Relaxed surfaces of GeS2Te4Cd3Li2 (P1)

Miller indices refer to the conventional cell with roughly a = 7.8 Å, b = 7.7 Å, c = 7.8 Å, alpha = 60.5°, beta = 61.5°, gamma = 59.7°. A slab's termination, or an adsorbate's site, needn't be the most stable one. Unless it was free, the lattice is the bulk crystal's, which may come from another functional.

A (010) slab (6 Cd, 2 Ge, 4 Li, 4 S and 8 Te atoms), relaxed in r2SCAN with the first 9 atoms held:
24
Lattice="7.8364 0 0 3.6117 6.9664 0 0 0 24.895" pbc="T T F"
Ge 3.619 6.952 10.257
S 1.754 1.136 11.045
Te 5.735 1.236 11.061
Cd 6.289 4.076 11.269
Te 3.517 4.679 11.463
Li 1.652 1.901 13.432
Cd 9.009 6.949 13.611
Te 7.679 4.471 13.674
S 3.943 2.053 14.311
Te 3.572 2.187 7.274
Li 5.631 0.268 7.837
Cd 4.913 4.424 8.026
S 3.761 6.754 8.061
Te 7.592 4.831 8.818
Cd 2.011 3.168 9.425
Li 3.477 0.467 9.601
Te 0.076 0.012 15.011
Cd 5.863 5.277 15.761
Li 7.559 2.492 16.141
Ge 3.901 2.174 16.531
Cd 9.762 5.741 16.739
S 5.659 3.262 17.289
Te 1.856 3.205 17.688
Te 7.398 6.821 17.678

A (010) slab (12 Cd, 4 Ge, 8 Li, 8 S and 16 Te atoms), relaxed in r2SCAN with the first 16 atoms held:
48
Lattice="7.847 0 0 0.6332 13.9139 0 0 0 26.8635" pbc="T T F"
Cd 2.907 3.25 11.269
Cd 7.147 10.207 11.269
Te 2.165 5.988 11.463
Te 6.406 12.945 11.463
Li 6.689 6.366 13.432
Li 3.082 13.322 13.432
Cd 6.709 2.157 13.611
Cd 3.102 9.114 13.611
Te 3.897 2.198 13.674
Te 8.137 9.155 13.674
S 7.877 4.401 14.311
S 4.271 11.358 14.311
Te 0.037 0.029 15.11
Te 4.277 6.986 15.11
Cd 3.908 4.225 15.673
Cd 8.148 11.181 15.673
Te 7.898 4.843 7.225
Te 4.318 11.952 7.172
Cd 6.864 11.617 7.97
Li 7.164 2.183 8.137
Cd 2.61 4.623 8.055
S 4.301 6.543 8.177
S 8.444 13.721 8.158
Te 4.2 2.452 8.914
Te 0.567 9.448 8.917
Li 5.791 4.734 9.029
Li 2.829 10.956 9.3
Cd 8.006 6.683 9.369
Cd 4.381 13.595 9.365
Ge 4.289 6.928 10.336
Ge 0.708 13.845 10.348
Te 7.956 2.44 11.042
S 6.127 5.931 11.127
Te 4.35 9.405 11.07
S 2.52 12.801 11.096
Li 2.22 1.444 16.022
Li 6.374 8.538 16.003
Ge 7.909 4.513 16.492
Cd 2.179 8.108 16.486
Ge 4.403 11.482 16.515
Cd 5.941 0.907 16.796
S 1.911 3.503 17.277
S 6.223 10.501 17.279
Te 5.853 3.546 17.737
Te 7.927 6.818 17.723
Te 2.279 10.55 17.719
Te 4.279 13.767 17.73
Li 2.176 5.344 18.62

A (001) slab (6 Cd, 2 Ge, 4 Li, 4 S and 8 Te atoms), relaxed in r2SCAN with the first 10 atoms held:
24
Lattice="7.6493 0 0 -3.7323 6.7871 0 0 0 25.3342" pbc="T T F"
Ge -0.003 0.011 10.673
S 5.872 1.164 11.262
Li 1.388 3.304 11.272
Li 0.233 6.406 11.414
S 1.847 0.96 11.493
Te 3.879 4.383 11.581
Te 0.273 4.294 13.753
Cd 1.28 1.641 13.971
Cd 5.15 4.289 14.188
Te 4.098 1.695 14.69
Te 4.191 2.375 7.154
Cd 5.155 0.019 8.13
Te -3.417 6.569 8.062
Cd 1.672 2.239 8.232
Te 0.223 4.465 9.052
Cd 5.379 3.159 9.598
Te 4.002 6.457 15.563
Cd 1.479 5.176 16.258
Ge 3.924 2.089 17.273
Li 0.067 1.912 17.475
Li -2.096 5.435 17.606
S 2.067 3.172 17.768
S 5.756 3.159 17.785
Te 0.243 6.557 18.371

A (101) slab (6 Cd, 2 Ge, 4 Li, 4 S and 8 Te atoms), relaxed in r2SCAN with the first 8 atoms held:
24
Lattice="7.6493 0 0 0.089 8.1467 0 0 0 25.0564" pbc="T T F"
S 5.668 4.044 10.641
S 2.044 4.351 10.668
Cd 1.599 6.88 11.212
Te 4.055 8.059 12.068
Li 5.21 5.611 12.399
Cd 5.101 2.451 12.658
Te 0.27 1.904 13.128
Te 7.7 6.001 13.451
Te 4.271 5.955 7.607
Te 4.114 2.006 7.762
Cd 2.381 7.979 7.876
Te 0.148 0.371 9.388
Ge 3.805 4.047 9.379
Cd 5.162 7.943 9.494
Li 0.152 3.043 10.06
Te 3.999 4.215 14.6
Ge 0.238 8.132 14.873
Cd 1.238 3.801 15.111
Li 4.077 7.333 15.167
S 1.93 0.015 16.112
S 5.996 0.251 16.178
Cd 5.804 2.862 16.201
Li 0.393 1.047 17.588
Te 0.23 3.798 17.679

A (110) slab (6 Cd, 2 Ge, 4 Li, 4 S and 8 Te atoms), relaxed in r2SCAN with the first 9 atoms held:
24
Lattice="7.7457 0 0 -0.1263 7.8459 0 0 0 25.2678" pbc="T T F"
Te 3.631 3.831 10.693
Cd 3.661 6.644 10.688
S 7.697 1.815 11.741
Te 7.257 5.765 11.936
Li 2.226 2.029 12.471
Li 5.501 2.413 12.797
Te 3.694 7.82 13.29
Cd 1.277 6.535 14.028
Te 1.972 3.769 14.562
Te 7.658 3.78 7.537
Li 0.195 6.459 7.828
Cd 5.456 2.88 8.85
Te 5.553 7.831 8.833
S 1.691 7.712 9.269
Cd 0.811 3.827 10.143
Ge 7.602 7.836 10.467
S 5.803 3.638 14.849
Cd 7.687 2.104 15.45
Cd 4.72 7.427 15.964
Ge 3.986 3.506 16.225
Te -0.073 7.431 16.328
Li 6.383 5.073 16.715
S 4.149 5.353 17.402
Te 3.845 1.503 17.72
